Relaxed structures: Hf3In on amorphous Al2O3

The learned potential PET-MAD made the oxide and the electrode by melting and quenching. DFT then relaxed the atoms toward forces of 0.1 eV/Å.

A periodic stack of oxide and electrode (Al58Hf39In13O87), relaxed in r2SCAN:
197
Lattice="10.5 0 0 0 10.5 0 0 0 27.875" pbc="T T T"
Al 2.306 6.048 0.008
O 8.736 2.273 0.112
O 8.923 5.61 0.199
O 0.666 6.599 0.264
Al 1.499 2.854 0.355
O 4.237 10.086 0.358
O 8.692 8.182 0.5
Al 8.244 9.999 0.483
O 3.266 2.439 0.633
O 6.325 6.485 0.583
Al 4.556 1.209 0.684
O 0.085 3.861 0.842
O 1.657 9.277 1.026
O 0.889 1.345 1.313
Al 4.975 5.552 1.281
Al 7.277 7.659 1.422
Al 10.272 5.466 1.513
O 6.748 9.273 1.534
O 3.327 6.095 1.569
Al 8.823 2.231 1.896
O 8.336 0.525 1.974
O 5.562 1.3 2.143
O 7.499 3.312 2.506
Al 1.824 9.364 2.743
O 5.531 4.853 2.783
O 0.921 6.055 2.805
Al 6.725 10.496 2.799
O 9.164 5.35 2.997
O 7.223 6.907 3.017
Al 0.813 1.196 3.08
O 9.989 2.426 3.235
Al 7.413 5.02 3.168
Al 2.595 6.274 3.154
O 2.517 0.38 3.341
Al 6.104 2.509 3.317
O 0.208 9.96 3.354
O 2.556 8.01 3.687
O 6.028 9.296 4.109
O 7.012 1.206 4.195
Al 10.28 6.085 4.175
O 3.04 5.037 4.318
Al 6.442 7.596 4.396
O 4.946 3.049 4.543
Al 4.886 4.836 4.585
O 5.07 6.627 4.833
O 1.202 1.882 4.861
Al 10.352 3.015 4.877
O 7.043 4.756 4.897
O 10.258 7.627 4.956
Al 10.39 9.362 4.976
Al 2.463 0.696 5.111
O 0.378 4.714 5.198
O 4.189 0.76 5.527
Al 2.557 8.264 5.492
Al 5.259 9.889 5.613
O 1.563 9.694 5.668
Al 7.725 1.237 5.81
O 9.055 10.208 5.816
O 8.926 2.686 5.866
Al 2.085 4.94 5.948
O 7.361 7.649 5.909
Al 4.82 2.351 6.211
O 4.179 8.613 6.159
Al 7.648 3.912 6.311
O 2.553 6.7 6.257
O 4.571 4.848 6.526
Al 4.398 6.766 6.521
O 6.588 2.502 6.606
O 6.662 10.358 6.599
Al 7.938 9.152 6.675
O 8.091 5.191 7.507
Al 7.269 6.775 7.525
O 5.544 6.901 7.898
O 8.072 8.268 8.178
In 2.947 1.358 8.296
Hf 3.755 4.117 8.261
Hf 9.18 5.201 9.44
In 1.923 5.994 9.602
Hf 0.836 2.943 9.813
Hf 5 6.682 9.943
Hf 4.952 10.371 10.051
In 6.301 3.801 10.196
Hf 7.65 8.637 10.181
Hf 2.117 10.32 10.713
In 9.629 0.314 10.875
Hf 3.612 2.616 11.036
Hf 10.343 7.608 11.176
Hf 6.882 0.725 11.921
Hf 9.012 3.375 11.851
Hf 7.515 6.097 11.857
Hf 1.237 4.721 12.275
Hf 2.448 7.648 12.285
Hf 5.366 8.467 12.267
Hf 1.074 1.823 12.542
Hf 4.008 0.479 13.042
Hf 4.477 5.7 12.965
In 6.137 3.265 13.097
In 8.23 8.771 13.195
Hf 0.571 9.754 13.857
Hf 10.347 6.709 14.061
In 3.153 3.135 14.153
Hf 8.377 1.549 14.537
Hf 8.036 4.674 14.94
Hf 3.757 8.373 14.89
Hf 0.18 3.33 15.047
Hf 6.262 6.963 15.065
Hf 6.091 10.079 15.091
Hf 2.614 5.685 15.45
Hf 2.97 0.597 15.866
Hf 5.517 2.768 15.952
Hf 8.775 8.488 16.085
Hf 1.195 8.341 16.326
Hf 10.451 0.643 16.586
Hf 10.423 5.731 16.875
Hf 2.487 3.26 17.245
Hf 8.37 3.101 17.324
Hf 5.433 8.426 17.513
In 7.611 0.2 17.66
Hf 4.958 5.161 17.837
In 7.658 6.281 17.79
Hf 2.353 6.408 18.426
In 5.045 1.413 18.513
In 2.834 9.443 18.653
Hf 10.183 8.705 18.845
In 0.259 3.743 19.194
In 1.045 1.024 19.337
O 4.906 5.096 20.123
Al 6.661 5.6 20.252
O 2.107 6.113 20.432
O 9.833 7.626 20.595
O 5.816 1.756 20.691
O 7.492 4.215 21.065
O 6.808 7.188 21.107
Al 3.623 5.596 21.264
O 7.859 9.67 21.349
Al 0.639 6.608 21.354
Al 6.657 0.394 21.531
Al 9.243 3.982 21.488
Al 8.372 8.044 21.593
Al 6.262 3.055 21.91
O 10.371 5.223 22.147
Al 5.512 8.03 22.145
O 4.064 7.038 22.17
O 5.269 9.838 22.219
O 7.279 1.685 22.639
O 2.959 4.798 22.712
O 1.273 7.484 22.704
O 5.83 4.359 23.048
O 4.452 2.123 23.228
O 9.227 3.431 23.226
O 8.906 7.491 23.212
Al 4.225 0.324 23.323
Al 2.664 6.587 23.618
O 6.266 7.445 23.613
O 2.563 0.229 23.66
Al 3.126 3.339 23.735
Al 0.14 4.496 23.927
Al 8.3 2.145 23.985
O 1.371 3.119 24.087
Al 5.742 5.755 24.052
Al 0.011 7.442 24.109
O 1.012 5.951 24.539
O 2.955 8.151 24.588
O 0.245 9.166 24.624
Al 7.767 7.527 24.675
O 9.588 1.19 24.811
O 4.144 6.009 24.774
Al 1.959 9.585 24.762
O 5.166 0.301 24.891
Al 5.25 2.079 25.027
O 7.823 9.327 25.075
O 7.023 2.24 25.19
Al 0.379 2.349 25.351
O 3.908 3.211 25.358
O 6.912 6.01 25.424
Al 9.427 10.015 25.459
O 9.968 3.835 25.718
O 9.351 7.244 25.657
Al 4.151 7.502 25.701
Al 6.287 9.842 25.895
O 5.534 8.345 26.201
O 2.014 9.916 26.51
O 1.108 1.817 26.807
Al 7.159 2.143 27.026
Al 6.574 5.408 27.033
O 5.32 2.125 27.146
Al 3.883 3.47 27.117
O 7.392 3.925 27.053
O 7.14 0.288 27.152
O 3.183 7.404 27.188
O 9.768 10.16 27.221
Al 9.188 3.941 27.348
O 2.31 4.375 27.385
Al 9.639 7.076 27.358
O 4.924 4.812 27.558
Al 0.89 0.21 27.749
Al 2.979 9.089 27.736

A periodic stack of oxide and electrode (Al58Hf39In13O87), relaxed in r2SCAN:
197
Lattice="10.5 0 0 0 10.5 0 0 0 27.0497" pbc="T T T"
O 1.969 1.743 0.159
O 6.866 2.656 0.252
O 6.54 7.778 0.436
Al 8.084 1.409 0.54
O 1.808 9.751 0.808
Al 1.838 7.976 0.896
O 10.377 3.232 1.091
O 4.768 3.724 1.117
O 3.761 8.063 1.105
Al 6.53 4.364 1.154
Al 10.417 9.93 1.208
Al 1.069 4.684 1.265
Al 2.164 0.801 1.615
O 1.902 6.354 1.615
O 8.854 0.462 1.839
O 0.117 8.232 1.759
O 10.009 5.395 1.988
Al 6.845 7.336 2.203
O 6.221 5.716 2.32
O 7.576 3.726 2.45
Al 9.323 3.823 2.409
O 0.705 0.57 2.522
Al 3.811 3.321 2.551
O 2.274 4.177 2.58
O 3.422 1.542 2.741
Al 10.068 6.941 2.807
Al 4.094 8.193 2.822
O 8.353 7.326 3.143
O 5.81 8.507 3.102
Al 2.277 5.836 3.256
Al 9.728 0.961 3.36
O 3.711 6.716 3.742
O 3.266 9.468 3.729
O 9.618 2.7 3.756
O 4.789 3.815 3.949
Al 6.63 4.564 3.925
O 0.816 6.433 4.029
Al 3.748 0.626 4.247
O 8.537 5.067 4.617
O 9.366 10.433 4.639
O 5.52 0.453 4.714
Al 5.965 9.203 4.787
O 6.331 6.116 4.931
Al 8.019 6.824 4.941
O 7.053 3.085 5.082
O 2.199 3.277 5.196
Al 8.799 3.412 5.197
Al 4.675 6.57 5.329
O 7.411 8.58 5.444
Al 3.815 3.789 5.534
Al 2.97 9.02 5.577
O 9.549 7.501 5.684
O 4.645 8.338 5.655
O 2.978 0.291 5.846
Al 6.136 1.796 5.823
Al 0.638 6.702 5.806
Al 9.038 9.238 5.8
O 1.801 7.942 6.071
O 3.915 5.349 6.207
O 4.542 2.377 6.386
Al 0.984 3.397 6.445
O 9.751 2.634 6.488
O 0.531 5.111 6.569
O 7.197 1.208 7.082
Al 3.299 1.344 7.332
O 9.333 10.035 7.339
Al 9.019 1.35 7.685
O 1.835 2.383 7.67
In 10.316 5.69 8.729
Hf 6.486 0.735 8.995
In 4.024 7.219 9.205
Hf 9.018 9.354 9.262
In 7.656 6.49 9.529
In 1.285 7.97 9.46
Hf 1.19 2.426 9.678
In 3.689 0.002 9.835
In 6.491 3.402 10.24
Hf 8.93 1.517 10.684
Hf 6.15 8.629 10.682
Hf 1.875 5.174 10.965
Hf 9.314 4.392 11.135
Hf 0.865 10.286 11.252
Hf 3.76 2.79 11.544
Hf 5.029 5.678 11.501
Hf 6.07 0.837 12.124
Hf 3.167 7.961 12.192
Hf 10.463 7.379 12.266
Hf 8.509 9.625 12.437
Hf 0.964 2.557 12.664
Hf 7.581 6.565 12.764
Hf 6.49 3.738 13.287
In 3.266 0.334 13.422
Hf 1.831 5.795 13.814
In 5.565 8.835 13.844
Hf 8.673 1.734 13.883
Hf 9.633 4.605 14.017
Hf 0.493 9.923 14.175
Hf 3.574 3.135 14.544
Hf 4.58 5.968 14.461
Hf 5.863 1.33 15.243
Hf 10.062 7.293 15.403
Hf 2.635 8.162 15.48
Hf 8.159 9.692 15.47
In 7.144 6.792 15.722
Hf 7.683 3.772 16.032
Hf 0.049 2.445 16.058
Hf 2.911 0.764 16.429
Hf 2.15 4.867 16.512
In 5.474 9.313 16.97
Hf 0.318 10.018 17.221
Hf 4.767 3.26 17.449
In 4.516 6.521 17.535
Hf 7.956 1.286 17.623
In 0.579 7.074 18.136
Hf 8.354 8.174 18.083
Hf 10.031 4.357 18.347
Hf 1.86 2.524 18.445
In 7.123 5.46 18.436
Hf 2.745 8.798 18.693
Al 4.273 0.666 18.87
Hf 2.543 5.428 19.519
O 4.883 2.202 19.638
O 7.504 1.604 19.677
O 7.752 8.852 19.943
O 9.839 3.488 20.262
O 4.972 10.296 20.438
O 2.292 2.511 20.556
Al 7.097 7.28 20.614
Al 8.853 2.111 20.691
O 2.629 9.207 20.662
Al 0.885 9.969 20.747
Al 6.134 1.109 20.775
O 4.184 4.693 20.793
O 9.813 0.625 20.85
Al 4.007 2.894 21.119
Al 0.95 3.603 21.058
O 5.32 7.491 21.163
Al 8.68 9.727 21.153
O 10.171 8.676 21.442
O 6.959 5.54 21.536
O 1.776 5.122 21.553
Al 5.228 5.789 21.65
Al 4.277 8.98 21.557
O 7.424 0.284 21.91
O 5.465 2.165 22.067
O 8.173 2.854 22.257
O 7.92 7.891 22.324
O 1.131 0.093 22.598
Al 8.001 4.62 22.588
Al 9.664 7.418 22.586
O 0.399 3.09 22.722
O 3.427 3.181 22.871
Al 2.973 4.859 22.889
O 9.575 5.598 22.875
O 3.078 8.555 23.02
O 5.366 9.331 23.076
Al 7.66 1.422 23.246
O 4.566 5.612 23.278
Al 0.371 1.451 23.465
Al 6.739 8.392 23.581
Al 1.529 9.179 23.579
Al 4.778 2.308 23.751
Al 0.244 4.505 23.823
O 9.209 0.834 23.961
O 0.165 8.046 23.957
O 7.271 4.709 24.18
O 1.827 5.273 24.208
Al 3.95 9.561 24.227
O 3.852 0.878 24.267
O 6.376 1.378 24.448
O 6.34 7.073 24.771
O 7.872 9.037 24.818
O 1.202 1.896 24.943
Al 5.555 5.359 24.863
O 4.934 3.595 25.149
O 2.251 9.762 25.093
O 9.83 4.05 25.277
Al 8.347 4.976 25.585
Al 8.847 10.485 25.564
Al 2.613 0.969 25.672
Al 10.399 7.817 25.713
O 4.941 9.202 25.708
Al 5.794 0.302 25.818
Al 2.384 5.742 25.869
O 8.992 6.704 25.86
O 4.135 6.245 25.977
Al 7.503 7.683 25.986
O 1.444 7.237 26.311
O 9.501 1.45 26.501
Al 0.441 2.653 26.49
O 9.895 9.329 26.5
O 7.33 0.123 26.635
O 4.491 1.191 26.649
Al 5.165 2.79 26.723
O 1.652 4.39 26.696
O 6.948 5.159 26.653
Al 4.816 7.743 26.761

A periodic stack of oxide and electrode (Al58Hf39In13O87), relaxed in r2SCAN:
197
Lattice="10.5 0 0 0 10.5 0 0 0 27.9847" pbc="T T T"
O 10.493 0.068 0.148
O 8.364 8.503 0.072
O 6.031 0.25 0.432
O 5.762 7.616 0.444
O 8.178 1.994 0.523
Al 6.668 9.08 0.735
Al 6.593 6.12 0.78
Al 9.47 7.332 0.923
Al 9.662 1.238 1.034
Al 3.639 6.261 1.349
Al 2.273 1.585 1.492
O 5.211 5.309 1.635
Al 1.938 8.812 1.615
O 8.07 6.539 1.773
Al 7.068 1.085 1.875
O 0.49 7.696 1.857
O 0.539 1.95 1.989
O 3.148 2.827 2.222
O 2.345 5.426 2.236
O 3.351 7.859 2.271
O 2.308 10.462 2.316
O 6.873 9.712 2.398
O 6.167 2.442 2.473
O 8.818 0.839 2.577
Al 5.594 4.001 2.915
Al 1.073 6.305 3.142
Al 2.648 3.959 3.385
Al 10.136 1.45 3.525
O 9.927 5.65 3.483
Al 8.207 6.122 3.488
O 6.993 4.803 3.833
Al 2.305 0.434 4.065
O 4.244 4.436 4.071
Al 3.58 8.04 4.113
Al 6.832 9.163 4.057
O 8.019 7.758 4.214
O 1.703 7.566 4.269
O 0.56 0.191 4.447
O 1.489 4.788 4.446
O 5.397 8.118 4.372
O 9.751 2.808 4.521
O 2.551 2.067 4.671
O 3.358 9.749 4.816
Al 10.301 4.498 4.882
O 6.953 0.031 5.153
Al 7.152 4.536 5.642
O 8.642 5.599 5.647
O 3.682 6.897 5.644
Al 4.106 5.171 5.657
O 5.205 2.452 5.815
Al 8.525 7.407 5.889
Al 1.277 7.587 5.98
O 10.047 8.276 6.021
Al 6.567 1.437 6.122
Al 3.527 2.348 6.098
Al 5.429 7.47 6.08
Al 0.142 9.994 6.09
O 7.727 2.898 6.211
O 5.769 5.564 6.205
Al 9.47 2.436 6.324
O 0.061 3.814 6.574
Al 3.377 9.805 6.642
O 7.074 7.992 6.676
O 1.705 9.182 6.694
O 9.805 0.815 6.776
O 3.174 4.074 6.768
O 1.229 6.25 7.1
O 4.813 8.895 7.116
O 3.148 0.982 7.226
Al 1.376 4.44 7.566
O 6.364 0.708 7.771
Al 6.515 9.383 7.802
Hf 3.864 4.167 9.101
Hf 0.875 6.806 9.079
Hf 2.561 1.421 9.255
In 8.188 3.51 9.465
Hf 5.95 1.513 9.683
In 8.645 6.182 9.837
Hf 8.752 9.189 10.057
Hf 5.881 8.056 10.303
Hf 1.031 4.037 10.43
In 1.279 9.376 10.421
Hf 3.123 6.479 11.104
Hf 6.017 4.977 11.209
Hf 8.845 1.595 11.525
Hf 3.714 2.697 11.623
Hf 3.917 10.156 11.573
Hf 0.335 6.744 12.12
Hf 6.864 10.261 12.064
Hf 1.162 1.453 12.245
Hf 7.921 7.302 12.393
Hf 8.847 4.38 12.768
Hf 5.006 7.748 13.012
Hf 10.062 9.55 12.971
Hf 6.334 2.638 13.192
In 4.105 4.895 13.492
Hf 1.156 4.254 13.633
Hf 2.368 9.946 14.161
Hf 2.214 6.974 14.426
Hf 5.262 0.197 14.578
Hf 8.327 1.053 14.571
Hf 6.73 5.539 14.614
Hf 3.428 2.471 15.026
In 7.58 8.636 15.002
Hf 9.754 6.32 15.091
In 0.602 1.661 15.331
In 4.674 8.097 15.869
Hf 8.892 3.773 15.99
Hf 0.042 9.305 16.052
Hf 6.203 2.659 16.311
Hf 4.056 5.269 16.524
Hf 1.236 4.407 16.85
Hf 2.958 10.358 16.973
Hf 1.92 7.344 17.165
In 7.027 5.712 17.58
Hf 8.676 0.955 17.712
In 5.816 10.484 17.805
In 8.353 8.382 17.966
In 3.712 2.873 18.123
In 1.005 1.753 18.359
In 4.493 7.8 18.671
Hf 9.884 5.99 18.877
Hf 0.685 8.849 19.192
Hf 2.506 5.673 19.34
O 8.58 1.101 19.744
Al 8.057 9.872 20.398
O 9.062 5.816 20.789
O 9.796 9.564 20.942
Al 7.76 2.019 20.977
O 1.898 9.4 20.976
O 6.578 3.311 21.085
O 2.787 6.399 21.32
Al 9.445 7.603 21.321
O 4.353 1.359 21.428
O 7.716 8.291 21.4
O 6.974 0.44 21.469
O 6.273 5.803 21.534
O 0.996 1.675 21.585
Al 7.738 4.819 21.602
Al 3.035 8.185 21.587
O 4.813 8.751 21.557
O 8.916 3.159 21.726
Al 0.623 10.374 21.74
Al 5.016 3.051 21.786
O 3.253 3.629 21.794
Al 6.168 7.496 21.793
Al 2.732 1.895 21.924
Al 5.336 10.446 21.962
Al 0.008 3.008 22.402
Al 2.515 5.112 22.499
O 0.761 4.664 22.662
O 10.33 7.41 23.037
O 8.266 5.418 23.306
O 2.734 8.093 23.344
O 0.483 10.124 23.426
O 5.165 2.875 23.549
O 2.722 1.36 23.609
Al 10.025 5.751 23.569
O 5.83 7.387 23.607
O 5.173 10.497 23.695
O 3.562 5.46 23.917
O 0.084 2.432 24.043
Al 4.072 7.21 24.154
Al 7.004 6.206 24.383
Al 0.982 8.545 24.362
Al 1.216 0.891 24.504
Al 4.324 1.48 24.474
Al 4.659 4.176 24.694
O 5.941 5.15 25.181
O 10.346 5.202 25.225
Al 5.445 9.604 25.248
O 1.827 9.897 25.415
O 3.655 2.972 25.496
Al 0.05 3.312 25.643
O 8.148 6.782 25.64
O 1.687 7.211 25.609
O 4.312 8.195 25.633
O 10.095 8.881 25.813
O 7.038 9.345 25.759
O 4.655 0.526 25.972
O 1.04 1.765 26.106
Al 8.429 8.481 26.23
O 8.951 3.548 26.392
Al 8.895 5.397 26.553
Al 2.445 2.679 26.702
Al 1.216 5.874 26.741
Al 2.932 7.927 26.703
O 1.417 4.106 26.776
Al 0.777 9.806 26.838
O 5.9 2.751 27.115
Al 7.503 3.221 27.433
Al 5.002 1.344 27.492
O 10.131 6.235 27.622
O 7.5 5.02 27.717
O 2.868 6.422 27.696
O 2.096 8.992 27.843
O 3.177 1.636 27.923

A periodic stack of oxide and electrode (Al58Hf39In13O87), relaxed in r2SCAN:
197
Lattice="10.5 0 0 0 10.5 0 0 0 27.2967" pbc="T T T"
O 8.028 3.236 0.012
O 8.28 0.554 0.347
Al 4.959 5.244 0.383
Al 7.736 7.083 0.404
O 5.38 3.454 0.575
O 5.984 6.623 0.575
O 3.245 5.349 0.833
O 4.667 0.8 1.003
O 3.823 8.588 1.005
Al 2.135 7.649 1.098
O 0.686 6.376 1.197
Al 2.97 10.215 1.218
O 7.147 8.733 1.255
Al 0.858 2.131 1.383
Al 6.973 3.346 1.454
Al 5.426 8.175 1.733
O 1.696 3.556 1.82
O 1.466 9.202 1.786
Al 8.624 0.867 1.999
O 2.253 1.169 1.972
O 8.499 6.878 2.124
O 7.08 1.738 2.361
Al 2.209 5.174 2.405
O 9.961 1.94 2.481
O 6.836 4.647 2.546
Al 5.497 0.902 2.563
O 9.307 9.904 2.58
Al 10.148 6.387 2.652
O 2.643 6.907 2.697
Al 8.293 8.528 2.779
Al 2.862 2.579 3.047
O 5.5 9.696 2.954
O 5.325 7.136 3.235
O 3.425 4.27 3.426
Al 0.642 9.301 3.457
O 4.458 1.845 3.615
O 0.668 5.296 3.6
Al 6.562 5.907 3.707
O 10.065 7.832 3.74
Al 10.465 1.739 4.199
Al 3.431 7.514 4.17
O 1.63 2.258 4.294
O 7.589 8.512 4.442
O 2.179 8.892 4.394
Al 5.966 9.279 4.638
O 0.072 0.039 4.695
O 8.02 5.964 4.894
Al 4.019 4.696 5.042
O 6.243 0.486 5.193
O 9.151 2.366 5.203
O 5.692 5.213 5.152
Al 1.17 5.436 5.316
O 2.897 6.079 5.263
Al 9.096 7.471 5.3
O 4.458 8.623 5.326
Al 4.868 1.817 5.427
Al 7.615 1.535 5.768
O 6.499 2.875 5.801
Al 2.987 9.569 5.846
O 3.355 0.794 5.943
O 3.749 3.204 5.93
Al 7.239 4.544 5.881
Al 2.159 2.282 6.017
O 0.084 6.576 6.06
O 1.083 3.906 6.209
Al 10.11 0.011 6.497
O 9.691 8.768 6.495
O 0.634 1.521 6.764
Al 10.091 3.083 6.85
O 8.476 0.641 7.003
O 8.648 4.279 6.965
O 1.964 8.933 7.176
Al 0.49 7.81 7.321
Hf 9.087 4.93 8.887
Hf 7.909 0.479 9.034
In 4.785 0.921 8.979
Hf 2.686 8.982 9.27
In 6.601 3.2 9.578
In 0.968 6.486 9.61
In 0.234 0.22 9.864
Hf 1.379 3.555 9.875
Hf 5.945 8.718 9.924
Hf 8.95 8.16 10.03
Hf 3.995 6.317 10.086
Hf 6.977 5.992 10.757
Hf 9.265 2.695 10.99
Hf 2.819 0.724 11.197
Hf 4.076 3.418 11.219
Hf 6.299 0.676 11.75
Hf 1.039 8.48 11.89
Hf 9.586 5.485 12.102
Hf 4.041 8.7 12.273
Hf 2.207 5.672 12.371
Hf 9.35 0.213 12.584
Hf 7.396 8.38 12.663
Hf 1.234 2.727 12.81
Hf 6.854 3.593 12.788
Hf 5.043 5.894 12.975
Hf 4.206 1.83 13.641
In 1.957 10.318 14.047
Hf 9.209 2.885 14.161
In 9.958 8.065 14.263
In 7.064 0.577 14.672
Hf 7.688 5.894 14.814
Hf 2.635 7.229 14.998
In 5.456 8.097 14.961
Hf 3.687 4.323 15.074
Hf 0.285 5.264 15.187
Hf 9.781 0.311 15.937
Hf 1.725 2.324 15.886
Hf 4.403 0.142 16.002
Hf 6.825 3.367 16.06
Hf 7.921 8.554 16.471
Hf 5.334 5.858 16.994
Hf 0.349 7.753 17.078
In 9.727 3.085 17.299
Hf 2.12 5.148 17.441
Hf 4.357 2.815 17.6
In 1.797 10.395 17.564
Hf 8.532 5.794 17.819
In 3.353 7.93 17.991
Hf 7.431 1.187 18.151
In 4.744 0.081 18.902
In 6.25 8.07 19.01
Hf 9.275 9.438 19.094
Al 0.368 6.772 19.727
O 9.261 5.739 19.762
O 10.465 0.322 20.249
O 7.931 1.696 20.401
O 2.916 0.157 20.797
O 1.168 8.117 20.786
O 8.638 8.789 20.842
Al 1.333 9.877 20.819
Al 9.568 1.563 21.078
Al 3.805 1.716 21.072
Al 9.233 4.622 21.072
O 1.115 5.69 21.083
O 5.186 2.97 21.165
O 10.347 3.193 21.167
O 6.051 7.78 21.282
Al 6.848 2.6 21.472
O 2.828 3.198 21.527
Al 1.348 4.046 21.722
O 7.725 4.061 21.749
Al 2.177 7.105 21.914
Al 4.32 4.272 22.096
O 3.49 5.862 22.092
O 3.537 8.296 22.149
Al 7.499 8.366 22.057
Al 4.874 7.069 22.419
O 9.323 5.637 22.501
O 5.774 5.397 22.625
O 1.397 10.168 22.611
Al 3.219 9.948 22.675
O 4.135 0.976 22.787
O 9.416 0.953 22.822
Al 7.568 5.446 23.033
O 6.712 1.848 23.129
O 1.033 4.447 23.432
O 7.675 7.204 23.399
O 7.102 9.542 23.381
Al 7.839 0.599 23.649
Al 0.118 6.017 23.571
O 1.291 7.347 23.582
Al 0.401 0.512 23.733
O 4.532 3.659 23.809
Al 5.068 2 23.864
O 5.241 7.121 24.295
Al 5.328 5.234 24.499
O 3.233 9.406 24.474
O 1.175 1.923 24.551
Al 6.727 8.135 24.675
O 7.124 4.896 24.789
Al 0.55 3.582 24.878
Al 1.682 8.524 24.971
O 9.882 5.801 25.105
O 0.682 10.031 25.182
O 8.196 0.594 25.342
O 9.389 3.17 25.272
O 4.91 1.328 25.505
Al 4.284 10.098 25.709
Al 8.493 4.609 25.92
O 5.875 9.41 25.891
O 4.363 5.016 25.994
Al 1.549 1.028 26.074
O 7.918 8.121 26.146
O 1.174 4.599 26.243
Al 8.905 1.844 26.481
O 1.503 7.537 26.48
O 2.865 2.595 26.689
Al 2.809 4.358 26.706
Al 0.205 6.144 26.705
Al 7.497 9.807 26.65
O 2.82 10.477 26.737
O 0.217 1.641 27.115
Al 4.498 2.08 27.09
O 8.879 5.783 27.218
